Relaxed structures from a DFT study of Te on Ir's site at the top of the slip by 1/6[11-2] on (111) in Ir (Fm-3m)

They can include metastable forms and reference structures, such as a clean host or a free molecule. Learned potentials proposed many of the starting structures, and made any amorphous part.

A guest at one site (Ir119Te), relaxed in r2SCAN with the slip held:
120
Lattice="8.1569 -4.7094 0 0 9.4187 0 -0.571 1.2401 22.2693" pbc="T T T"
Ir 5.44 -1.571 1.07
Ir 1.36 0.785 1.07
Ir 4.079 0.785 1.072
Ir 6.798 0.784 1.07
Ir -0.002 3.14 1.074
Ir 2.719 3.14 1.072
Ir 5.439 3.14 1.073
Ir 1.36 5.496 1.071
Ir 4.078 5.495 1.07
Ir 6.797 5.493 1.07
Ir -0.002 7.849 1.068
Ir 2.719 7.848 1.075
Ir 4.077 -0.785 3.285
Ir 6.794 -0.784 3.293
Ir 0 1.571 3.283
Ir 2.719 1.57 3.291
Ir 5.437 1.572 3.285
Ir 1.36 3.924 3.285
Ir 4.079 3.923 3.285
Ir 6.8 3.925 3.292
Ir 0 6.278 3.286
Ir 2.719 6.277 3.294
Ir 5.438 6.279 3.285
Ir 1.361 8.634 3.283
Ir 6.799 -2.359 5.508
Ir 2.72 -0.001 5.504
Ir 5.449 -0.004 5.492
Ir 6.795 2.349 5.506
Ir 1.358 2.357 5.505
Ir 4.08 2.355 5.505
Ir 0.004 4.708 5.508
Ir 2.721 4.721 5.492
Ir 5.433 4.711 5.507
Ir 1.357 7.068 5.509
Ir 4.079 7.069 5.507
Ir -0.013 9.411 5.484
Ir 5.444 -1.572 7.72
Ir 1.335 0.772 7.676
Ir 4.095 0.774 7.701
Ir 6.803 0.783 7.719
Ir 0.007 3.137 7.729
Ir 5.432 3.135 7.73
Ir 2.717 3.162 7.701
Ir 1.362 5.501 7.72
Ir 4.08 5.499 7.718
Ir 6.793 5.49 7.717
Ir -0.005 7.846 7.718
Ir 2.721 7.855 7.73
Ir 4.097 -0.846 9.936
Ir 6.787 -0.783 9.936
Ir -0.033 1.575 9.931
Ir 5.476 1.574 9.939
Ir 6.804 3.927 9.932
Ir 1.313 3.971 9.933
Ir 4.1 3.955 9.938
Ir 0.001 6.287 9.936
Ir 2.717 6.268 9.936
Ir 5.442 6.276 9.935
Ir 1.347 8.606 9.933
Te 2.733 1.575 9.998
Ir 4.868 -1.904 12.273
Ir 7.588 -1.896 12.267
Ir 0.769 0.444 12.276
Ir 3.533 0.426 12.31
Ir 6.228 0.457 12.271
Ir 2.138 2.845 12.306
Ir 4.869 2.81 12.283
Ir 7.584 2.81 12.269
Ir 0.785 5.167 12.273
Ir 3.51 5.167 12.27
Ir 6.224 5.163 12.269
Ir 2.15 7.52 12.267
Ir 7.585 -3.465 14.474
Ir 3.506 -1.125 14.496
Ir 6.223 -1.117 14.476
Ir 2.145 1.238 14.476
Ir 4.873 1.245 14.487
Ir 7.583 1.241 14.476
Ir 0.78 3.599 14.496
Ir 3.513 3.596 14.486
Ir 6.234 3.6 14.487
Ir 2.144 5.949 14.475
Ir 4.868 5.947 14.476
Ir 0.792 8.302 14.475
Ir 6.227 -2.685 16.692
Ir 2.146 -0.329 16.691
Ir 4.868 -0.33 16.693
Ir 7.587 -0.33 16.687
Ir 0.788 2.024 16.692
Ir 3.507 2.025 16.689
Ir 6.226 2.026 16.694
Ir 2.149 4.38 16.694
Ir 4.868 4.38 16.694
Ir 7.585 4.379 16.691
Ir 0.789 6.734 16.691
Ir 3.506 6.735 16.687
Ir 4.867 -1.9 18.909
Ir 7.584 -1.899 18.91
Ir 0.788 0.454 18.907
Ir 3.508 0.454 18.91
Ir 6.227 0.455 18.91
Ir 2.149 2.81 18.907
Ir 4.867 2.81 18.908
Ir 7.587 2.81 18.91
Ir 0.788 5.164 18.91
Ir 3.508 5.166 18.909
Ir 6.226 5.165 18.911
Ir 2.147 7.519 18.911
Ir 7.586 -3.469 21.125
Ir 3.508 -1.114 21.126
Ir 6.227 -1.115 21.124
Ir 2.147 1.241 21.123
Ir 4.865 1.242 21.127
Ir 7.587 1.24 21.125
Ir 0.79 3.594 21.124
Ir 3.506 3.592 21.124
Ir 6.225 3.595 21.125
Ir 2.148 5.949 21.124
Ir 4.867 5.95 21.125
Ir 0.79 8.304 21.126

A guest at one site (Ir119Te), relaxed in r2SCAN with the slip held:
120
Lattice="8.1569 -4.7094 0 0 9.4187 0 -0.571 1.2401 22.2693" pbc="T T T"
Ir 5.435 -1.569 1.074
Ir 1.359 0.785 1.069
Ir 4.078 0.787 1.065
Ir 6.797 0.785 1.068
Ir 0 3.14 1.064
Ir 2.719 3.138 1.064
Ir 5.441 3.141 1.077
Ir 1.36 5.493 1.075
Ir 4.078 5.494 1.068
Ir 6.797 5.494 1.064
Ir 0.001 7.849 1.064
Ir 2.718 7.848 1.064
Ir 4.087 -0.79 3.27
Ir 6.802 -0.785 3.288
Ir -0.002 1.572 3.282
Ir 2.719 1.57 3.282
Ir 5.435 1.566 3.289
Ir 1.36 3.935 3.27
Ir 4.074 3.924 3.29
Ir 6.789 3.919 3.27
Ir -0.001 6.282 3.289
Ir 2.721 6.282 3.287
Ir 5.44 6.277 3.287
Ir 1.36 8.632 3.281
Ir 6.803 -2.357 5.513
Ir 2.737 -0.011 5.476
Ir 5.443 -0.005 5.504
Ir 1.36 2.379 5.476
Ir 4.074 2.351 5.514
Ir 6.794 2.351 5.505
Ir -0.001 4.715 5.507
Ir 2.719 4.716 5.504
Ir 5.432 4.708 5.504
Ir 1.361 7.07 5.514
Ir 4.083 7.062 5.507
Ir -0.02 9.406 5.474
Ir 5.439 -1.568 7.732
Ir 4.114 0.782 7.734
Ir 6.796 0.784 7.73
Ir 5.44 3.141 7.728
Ir -0.017 3.173 7.73
Ir 2.735 3.172 7.733
Ir 1.361 5.494 7.732
Ir 4.075 5.492 7.73
Ir 6.758 5.492 7.722
Ir -0.022 7.815 7.722
Ir 2.74 7.818 7.733
Te 1.366 0.79 7.794
Ir 4.068 -0.777 9.946
Ir 6.79 -0.78 9.948
Ir 5.45 1.571 9.942
Ir 1.361 3.912 9.944
Ir 4.086 3.935 9.943
Ir 6.804 3.928 9.932
Ir -0.005 6.269 9.939
Ir 2.72 6.272 9.95
Ir 5.427 6.282 9.938
Ir -0.038 1.577 9.994
Ir 2.773 1.602 10.005
Ir 1.348 8.595 9.991
Ir 4.868 -1.899 12.269
Ir 7.585 -1.889 12.29
Ir 3.507 0.447 12.283
Ir 0.792 0.458 12.275
Ir 6.222 0.46 12.268
Ir 2.14 2.813 12.283
Ir 4.862 2.807 12.268
Ir 7.587 2.81 12.258
Ir 0.79 5.164 12.269
Ir 3.51 5.158 12.268
Ir 6.226 5.167 12.257
Ir 2.157 7.513 12.29
Ir 7.586 -3.471 14.473
Ir 3.509 -1.118 14.484
Ir 6.227 -1.114 14.472
Ir 2.148 1.24 14.478
Ir 4.867 1.24 14.474
Ir 7.586 1.242 14.469
Ir 0.786 3.599 14.483
Ir 3.508 3.595 14.474
Ir 6.227 3.596 14.469
Ir 4.869 5.947 14.469
Ir 2.149 5.951 14.471
Ir 0.786 8.304 14.472
Ir 6.225 -2.684 16.687
Ir 2.149 -0.331 16.688
Ir 4.867 -0.329 16.689
Ir 7.585 -0.328 16.688
Ir 0.788 2.025 16.687
Ir 3.509 2.026 16.686
Ir 6.227 2.025 16.685
Ir 2.148 4.379 16.687
Ir 4.868 4.38 16.686
Ir 7.585 4.378 16.684
Ir 0.788 6.735 16.688
Ir 3.508 6.732 16.687
Ir 4.867 -1.9 18.905
Ir 7.587 -1.9 18.903
Ir 0.788 0.456 18.903
Ir 3.507 0.456 18.906
Ir 6.227 0.456 18.906
Ir 2.147 2.808 18.903
Ir 4.866 2.81 18.906
Ir 7.586 2.81 18.906
Ir 0.789 5.165 18.904
Ir 3.508 5.164 18.906
Ir 6.226 5.164 18.904
Ir 2.148 7.519 18.906
Ir 7.586 -3.469 21.12
Ir 3.509 -1.115 21.12
Ir 6.226 -1.114 21.123
Ir 2.147 1.24 21.119
Ir 4.868 1.239 21.121
Ir 7.586 1.241 21.121
Ir 0.788 3.595 21.12
Ir 3.508 3.595 21.124
Ir 6.225 3.595 21.12
Ir 4.867 5.949 21.121
Ir 2.148 5.95 21.12
Ir 0.789 8.302 21.123

A guest at one site (Ir119Te), relaxed in r2SCAN with the slip held:
120
Lattice="8.1569 -4.7094 0 0 9.4187 0 -0.571 1.2401 22.2693" pbc="T T T"
Ir 4.089 0.779 1.05
Ir 1.36 5.506 1.049
Ir 5.439 -1.573 1.069
Ir 1.36 0.783 1.06
Ir 6.801 0.785 1.07
Ir -0.002 3.142 1.06
Ir 2.721 3.141 1.061
Ir 5.436 3.136 1.069
Ir 4.075 5.494 1.07
Ir 6.787 5.487 1.051
Ir -0.002 7.852 1.07
Ir 2.721 7.853 1.069
Ir -0.023 1.556 3.248
Ir 2.74 1.557 3.249
Ir 1.36 3.953 3.249
Ir 4.084 -0.788 3.287
Ir 6.8 -0.788 3.291
Ir 5.444 1.567 3.288
Ir 4.076 3.921 3.293
Ir 6.793 3.921 3.286
Ir -0.001 6.286 3.287
Ir 2.72 6.284 3.287
Ir 5.432 6.277 3.287
Ir 1.36 8.637 3.292
Ir 6.761 -2.354 5.518
Ir 2.738 -0.03 5.518
Ir 5.438 -0.001 5.517
Te 1.355 2.352 5.513
Ir 4.116 2.356 5.519
Ir 6.799 2.355 5.519
Ir -0.017 4.74 5.516
Ir 2.739 4.741 5.517
Ir 5.437 4.709 5.517
Ir 1.359 7.064 5.517
Ir 4.078 7.064 5.519
Ir -0.018 9.387 5.517
Ir 5.431 -1.565 7.743
Ir 4.076 0.786 7.737
Ir 6.793 0.788 7.742
Ir 5.445 3.143 7.742
Ir 1.359 5.492 7.736
Ir 4.084 5.498 7.742
Ir 6.8 5.497 7.738
Ir 0 7.842 7.743
Ir 2.72 7.844 7.743
Ir 1.358 0.759 7.782
Ir -0.02 3.149 7.782
Ir 2.737 3.151 7.775
Ir 4.072 -0.786 9.945
Ir 5.438 1.573 9.944
Ir 6.802 3.925 9.944
Ir -0.004 6.274 9.946
Ir 2.722 6.276 9.943
Ir 5.441 6.282 9.945
Ir 6.793 -0.773 9.965
Ir -0.008 1.566 9.957
Ir 2.723 1.568 9.955
Ir 1.359 3.928 9.955
Ir 4.079 3.926 9.962
Ir 1.368 8.625 9.966
Ir 4.867 -1.901 12.266
Ir 7.586 -1.897 12.274
Ir 0.789 0.454 12.273
Ir 3.509 0.456 12.271
Ir 6.224 0.452 12.264
Ir 2.147 2.809 12.268
Ir 4.869 2.813 12.27
Ir 7.585 2.81 12.267
Ir 0.791 5.165 12.271
Ir 3.509 5.164 12.271
Ir 6.227 5.166 12.264
Ir 2.143 7.52 12.263
Ir 7.584 -3.47 14.47
Ir 3.507 -1.115 14.467
Ir 6.225 -1.114 14.471
Ir 2.149 1.24 14.471
Ir 4.868 1.241 14.47
Ir 7.584 1.239 14.468
Ir 0.79 3.597 14.471
Ir 3.508 3.595 14.469
Ir 6.227 3.595 14.469
Ir 2.148 5.949 14.468
Ir 4.867 5.95 14.471
Ir 0.789 8.304 14.472
Ir 6.226 -2.684 16.683
Ir 2.148 -0.329 16.685
Ir 4.868 -0.33 16.684
Ir 7.587 -0.33 16.682
Ir 0.788 2.025 16.681
Ir 3.506 2.026 16.684
Ir 6.227 2.025 16.682
Ir 2.147 4.379 16.683
Ir 4.867 4.379 16.684
Ir 7.587 4.38 16.685
Ir 0.788 6.734 16.683
Ir 3.507 6.735 16.682
Ir 4.865 -1.901 18.901
Ir 7.586 -1.899 18.9
Ir 0.789 0.454 18.903
Ir 3.509 0.455 18.901
Ir 6.225 0.456 18.903
Ir 2.148 2.81 18.899
Ir 4.868 2.809 18.9
Ir 7.586 2.811 18.9
Ir 0.789 5.165 18.901
Ir 3.509 5.165 18.904
Ir 6.225 5.164 18.9
Ir 2.148 7.52 18.899
Ir 7.586 -3.469 21.113
Ir 3.507 -1.115 21.118
Ir 6.226 -1.114 21.114
Ir 2.148 1.24 21.113
Ir 4.865 1.241 21.124
Ir 7.586 1.24 21.113
Ir 0.788 3.595 21.118
Ir 3.507 3.596 21.114
Ir 6.226 3.594 21.118
Ir 2.148 5.948 21.114
Ir 4.869 5.951 21.123
Ir 0.789 8.303 21.125

A guest at one site (Ir119Te), relaxed in r2SCAN with the slip held:
120
Lattice="8.1569 -4.7094 0 0 9.4187 0 -0.571 1.2401 22.2693" pbc="T T T"
Ir 1.337 0.771 1.03
Ir 4.1 0.772 1.029
Ir 2.719 3.167 1.03
Ir 5.443 -1.573 1.066
Ir 6.803 0.781 1.066
Ir 0.004 3.137 1.071
Ir 5.435 3.137 1.072
Ir 1.359 5.5 1.066
Ir 4.079 5.5 1.066
Ir 6.791 5.492 1.067
Ir -0.005 7.846 1.066
Ir 2.72 7.853 1.072
Ir 4.097 -0.817 3.297
Ir 6.797 -0.785 3.295
Ir -0.038 1.57 3.294
Te 2.72 1.57 3.294
Ir 5.476 1.57 3.297
Ir 6.798 3.924 3.295
Ir 1.339 3.956 3.294
Ir 4.098 3.957 3.295
Ir 0.001 6.28 3.295
Ir 2.719 6.279 3.295
Ir 5.438 6.278 3.295
Ir 1.341 8.602 3.295
Ir 6.794 -2.352 5.527
Ir 5.433 0.002 5.522
Ir 6.802 2.357 5.527
Ir -0.006 4.713 5.526
Ir 2.718 4.705 5.52
Ir 5.442 4.713 5.527
Ir 1.358 7.061 5.527
Ir 4.079 7.057 5.526
Ir 0.003 9.421 5.522
Ir 2.721 -0.028 5.564
Ir 1.339 2.368 5.563
Ir 4.1 2.367 5.565
Ir 5.435 -1.57 7.74
Ir 1.36 0.785 7.748
Ir 6.795 0.788 7.74
Ir 2.717 3.142 7.75
Ir 1.359 5.492 7.74
Ir 4.079 5.49 7.739
Ir 6.799 5.497 7.741
Ir 0.003 7.848 7.741
Ir 4.08 0.782 7.751
Ir -0.013 3.146 7.759
Ir 5.453 3.148 7.759
Ir 2.717 7.836 7.76
Ir 6.798 -0.786 9.939
Ir 2.721 1.572 9.945
Ir 5.438 1.57 9.949
Ir 1.359 3.925 9.95
Ir 6.795 3.925 9.939
Ir 0.002 6.278 9.947
Ir 2.719 6.28 9.939
Ir 5.438 6.281 9.946
Ir 4.078 -0.787 9.951
Ir 0 1.566 9.95
Ir 4.079 3.925 9.95
Ir 1.357 8.636 9.951
Ir 4.868 -1.9 12.266
Ir 7.585 -1.898 12.267
Ir 0.787 0.455 12.266
Ir 3.506 0.455 12.265
Ir 6.228 0.455 12.263
Ir 2.146 2.808 12.264
Ir 4.869 2.81 12.264
Ir 7.585 2.81 12.263
Ir 0.789 5.166 12.267
Ir 3.508 5.165 12.262
Ir 6.226 5.164 12.264
Ir 2.149 7.519 12.268
Ir 7.585 -3.469 14.467
Ir 3.507 -1.115 14.468
Ir 6.227 -1.115 14.467
Ir 2.148 1.241 14.464
Ir 4.866 1.24 14.467
Ir 7.586 1.24 14.467
Ir 0.79 3.595 14.465
Ir 3.505 3.594 14.464
Ir 6.226 3.595 14.467
Ir 2.148 5.949 14.466
Ir 4.868 5.95 14.467
Ir 0.789 8.303 14.467
Ir 6.226 -2.685 16.679
Ir 2.148 -0.331 16.681
Ir 4.869 -0.329 16.678
Ir 7.584 -0.329 16.681
Ir 0.789 2.025 16.679
Ir 3.507 2.025 16.678
Ir 6.227 2.024 16.678
Ir 2.148 4.38 16.678
Ir 4.868 4.38 16.681
Ir 7.584 4.38 16.677
Ir 0.789 6.736 16.679
Ir 3.507 6.735 16.678
Ir 4.867 -1.9 18.898
Ir 7.585 -1.899 18.894
Ir 0.789 0.455 18.893
Ir 3.506 0.455 18.893
Ir 6.225 0.456 18.903
Ir 2.148 2.811 18.898
Ir 4.867 2.811 18.894
Ir 7.586 2.81 18.898
Ir 0.789 5.164 18.894
Ir 3.508 5.164 18.894
Ir 6.228 5.165 18.903
Ir 2.148 7.518 18.904
Ir 7.575 -3.476 21.098
Ir 3.509 -1.11 21.118
Ir 6.228 -1.119 21.118
Ir 2.148 1.239 21.109
Ir 4.878 1.234 21.098
Ir 7.59 1.24 21.119
Ir 0.787 3.596 21.109
Ir 3.509 3.595 21.111
Ir 6.224 3.592 21.118
Ir 4.863 5.949 21.119
Ir 2.148 5.961 21.099
Ir 0.787 8.308 21.119

A guest at one site (Ir119Te), relaxed in r2SCAN with the slip held:
120
Lattice="8.1569 -4.7094 0 0 9.4187 0 -0.571 1.2401 22.2693" pbc="T T T"
Ir 5.438 -1.57 1.076
Te 1.359 0.784 1.075
Ir 4.116 0.784 1.076
Ir 6.798 0.785 1.075
Ir 5.438 3.14 1.076
Ir -0.019 3.172 1.074
Ir 2.737 3.171 1.075
Ir 1.36 5.494 1.075
Ir 4.077 5.494 1.075
Ir 6.761 5.495 1.076
Ir -0.018 7.818 1.076
Ir 2.738 7.817 1.077
Ir 4.075 -0.783 3.299
Ir 6.791 -0.781 3.304
Ir -0.021 1.581 3.342
Ir 2.743 1.584 3.342
Ir 5.443 1.573 3.305
Ir 1.359 3.92 3.298
Ir 4.083 3.928 3.305
Ir 6.8 3.927 3.299
Ir -0.001 6.274 3.304
Ir 2.72 6.272 3.304
Ir 5.432 6.283 3.304
Ir 1.359 8.606 3.342
Ir 6.787 -2.348 5.543
Ir 2.721 -0.001 5.533
Ir 5.436 0.003 5.524
Ir 1.36 2.356 5.532
Ir 4.088 2.361 5.544
Ir 6.802 2.355 5.523
Ir -0.002 4.706 5.523
Ir 2.72 4.706 5.523
Ir 5.441 4.713 5.524
Ir 1.359 7.052 5.543
Ir 4.074 7.064 5.523
Ir -0.002 9.418 5.532
Ir 5.439 -1.57 7.736
Ir 1.36 0.785 7.74
Ir 4.079 0.784 7.746
Ir 6.797 0.785 7.742
Ir 0.001 3.14 7.745
Ir 2.719 3.14 7.745
Ir 5.435 3.139 7.735
Ir 1.36 5.495 7.735
Ir 4.078 5.494 7.741
Ir 6.798 5.494 7.745
Ir -0.001 7.85 7.745
Ir 2.72 7.849 7.745
Ir 4.076 -0.788 9.942
Ir 6.796 -0.785 9.944
Ir 0.002 1.57 9.942
Ir 2.72 1.571 9.942
Ir 5.439 1.572 9.944
Ir 1.357 3.925 9.941
Ir 4.08 3.924 9.944
Ir 6.798 3.926 9.941
Ir 0.002 6.277 9.944
Ir 2.719 6.278 9.943
Ir 5.437 6.28 9.943
Ir 1.359 8.635 9.942
Ir 4.868 -1.9 12.261
Ir 7.587 -1.9 12.26
Ir 0.786 0.455 12.259
Ir 3.507 0.458 12.263
Ir 6.227 0.455 12.262
Ir 2.15 2.808 12.262
Ir 4.866 2.81 12.263
Ir 7.586 2.809 12.262
Ir 0.787 5.164 12.261
Ir 3.506 5.164 12.26
Ir 6.226 5.165 12.26
Ir 2.148 7.521 12.262
Ir 7.586 -3.469 14.461
Ir 3.509 -1.115 14.462
Ir 6.224 -1.114 14.464
Ir 2.148 1.241 14.462
Ir 4.869 1.239 14.462
Ir 7.587 1.241 14.463
Ir 0.789 3.595 14.461
Ir 3.51 3.597 14.466
Ir 6.225 3.595 14.461
Ir 4.865 5.949 14.461
Ir 2.147 5.95 14.461
Ir 0.788 8.302 14.464
Ir 6.227 -2.684 16.671
Ir 2.147 -0.33 16.672
Ir 4.866 -0.328 16.681
Ir 7.586 -0.33 16.671
Ir 0.788 2.025 16.677
Ir 3.507 2.026 16.672
Ir 6.226 2.025 16.676
Ir 2.148 4.379 16.672
Ir 4.869 4.381 16.682
Ir 7.587 4.379 16.671
Ir 0.789 6.733 16.683
Ir 3.507 6.734 16.675
Ir 4.869 -1.903 18.899
Ir 7.583 -1.899 18.889
Ir 3.519 0.449 18.879
Ir 0.788 0.454 18.89
Ir 6.231 0.455 18.899
Ir 2.15 2.81 18.89
Ir 4.864 2.807 18.898
Ir 7.584 2.814 18.899
Ir 0.788 5.177 18.879
Ir 3.503 5.164 18.899
Ir 6.216 5.158 18.878
Ir 2.15 7.523 18.899
Ir 7.564 -3.482 21.079
Ir 3.513 -1.119 21.116
Ir 6.23 -1.117 21.121
Ir 2.169 1.229 21.078
Ir 4.872 1.237 21.115
Ir 7.585 1.247 21.116
Ir 0.788 3.622 21.079
Ir 3.505 3.592 21.122
Ir 6.221 3.591 21.115
Ir 4.861 5.947 21.116
Ir 2.149 5.954 21.116
Ir 0.789 8.309 21.122
